Relaxed crystal structures

NaNiVO4 (R-3), relaxed in r2SCAN+U:
{"group": "R-3", "cell": {"a": 5.007, "c": 26.099}, "sites": [["Na", "6c", 0, 0, 0.284], ["Ni", "6c", 0, 0, 0.1641], ["V", "6c", 0, 0, 0.4336], ["O", "6c", 0, 0, 0.37], ["O", "18f", 0.6682, 0.6768, 0.2123]]}

RbNiVO4 (R-3), relaxed in r2SCAN+U:
{"group": "R-3", "cell": {"a": 5.057, "c": 29.668}, "sites": [["Rb", "6c", 0, 0, 0.2876], ["Ni", "6c", 0, 0, 0.1655], ["V", "6c", 0, 0, 0.4423], ["O", "6c", 0, 0, 0.3854], ["O", "18f", 0.6616, 0.6718, 0.2061]]}

SrNi2V2O8 (R-3), relaxed in r2SCAN+U:
{"group": "R-3", "cell": {"a": 4.999, "c": 21.49}, "sites": [["Sr", "3a", 0, 0, 0], ["Ni", "6c", 0, 0, 0.1706], ["V", "6c", 0, 0, 0.4208], ["O", "6c", 0, 0, 0.3438], ["O", "18f", 0.6575, 0.6505, 0.2222]]}

PbNi2V2O8 (R-3), relaxed in r2SCAN+U:
{"group": "R-3", "cell": {"a": 4.99, "c": 21.738}, "sites": [["Pb", "3a", 0, 0, 0], ["Ni", "6c", 0, 0, 0.17], ["V", "6c", 0, 0, 0.421], ["O", "6c", 0, 0, 0.3445], ["O", "18f", 0.6579, 0.6529, 0.2212]]}
